Relaxed surfaces of Ca4AgZn3 (Pmm2)

Miller indices refer to the conventional cell with roughly a = 4.1 Å, b = 4.5 Å, c = 11.4 Å. A slab's termination, or an adsorbate's site, needn't be the most stable one. Unless it was free, the lattice is the bulk crystal's, which may come from another functional.

A (111) slab (4 Ag, 16 Ca and 12 Zn atoms), relaxed in r2SCAN with the first 16 atoms held:
32
Lattice="6.1302 0 0 2.9473 11.6558 0 0 0 24.9999" pbc="T T F"
Zn 1.709 1.03 10.465
Ag 3.183 6.905 10.478
Ca 4.774 1.927 10.709
Ca 6.248 7.769 10.713
Ca 1.709 4.207 11.33
Ca 3.183 10.056 11.336
Zn 4.774 5.068 11.565
Zn 6.248 10.95 11.58
Zn 4.892 0.225 13.42
Ag 6.366 6.1 13.433
Ca 1.827 1.122 13.665
Ca 3.301 6.964 13.668
Ca 4.892 3.402 14.286
Ca 6.366 9.251 14.291
Zn 1.827 4.263 14.52
Zn 3.301 10.145 14.535
Zn 4.716 1.837 7.738
Ag 6.124 7.717 7.71
Ca 1.621 2.68 7.815
Ca 3.053 8.555 7.822
Ca 4.675 4.994 8.416
Ca 6.129 10.824 8.432
Zn 0.12 0.025 8.632
Zn 1.589 5.819 8.609
Ag 3.43 5.334 16.397
Zn 4.882 11.138 16.37
Ca 5.006 0.35 16.578
Ca 6.487 6.189 16.594
Ca 1.947 2.627 17.179
Ca 3.398 8.485 17.2
Zn 5.02 3.476 17.321
Zn 6.43 9.338 17.261
